AgYPo2 (Fd-3m)

This crystal was built from LiYPo2 (R-3m; itself a constructed crystal) by replacing Li by Ag, then rearranging the Ag and Y atoms into a pattern of space group Fd-3m.

The geometry is from r2SCAN (VASP, 450 eV cutoff) under symmetry constraints. Single-point runs followed with the hybrid HSE06 (VASP). Values from PBEsol (VASP) follow a separate relaxation.

Computing times, on virtual CPUs of a shared Intel Xeon server
Method | k-points | One run
r2SCAN (VASP) | 5×5×5 | 4.1 min on 8 CPUs
PBEsol (VASP) | 5×5×5 | 2.6 min on 6 CPUs
TASK (VASP) | 5×5×5 | 5.2 min on 4 CPUs
r2SCANh (VASP) | 2×2×2 | 13 min on 16 CPUs
HSE06 (VASP) | 3×3×3 | 27 min on 16 CPUs
One run is the wall time to compute the 16-atom cell from scratch, at fixed geometry with those k-points, plus any analysis of its bands, orbitals and charges, which differs between methods. Semilocal runs correct the energies, forces and stresses of r2SCANh (VASP) for a coarse k-mesh, and a single run's time leaves them out.

Spin-orbit coupling splits the 6p bands of Po by 2 eV or more, so the gaps, masses and densities of states of a method without it are rough.

Method | Band gap (eV) | Formation energy (eV/atom) | Volume per atom (Å³) | Harmonic-mean electron mass (m_e)
r2SCAN | 1.00 | −0.788 | 31.54 | 0.190
HSE06 | 1.26 | n/a | n/a | n/a
PBEsol | 0.42 | −0.576 | 29.93 | 0.114

In r2SCAN the gap is indirect; the valence edge is mainly Po p; the conduction edge is mainly Y d and Ag s. TASK in the program VASP disagrees on the band gap, giving 1.62 eV.

At 0 K, the machine-learned potential PET-MAD-S 1.6 finds it unstable against strain.

The crystal is cubic (Fd-3m). Its primitive cell in POSCAR format:
AgYPo2
1.0
-4.338 2.6052 -7.3654
-4.5969 -2.5553 7.2245
-0.0863 5.1586 7.2963
Ag Y Po
4 4 8
Direct
0 0 0
0 0.5 0.5
0.5 0 0.5
0 0 0.5
0.5 0.5 0
0 0.5 0
0.5 0 0
0.5 0.5 0.5
0.7521 0.2479 0.2564
0.7521 0.7564 0.7479
0.2436 0.2479 0.7479
0.2479 0.7521 0.2521
0.2479 0.7521 0.7436
0.2479 0.2436 0.2521
0.7564 0.7521 0.2521
0.7521 0.2479 0.7479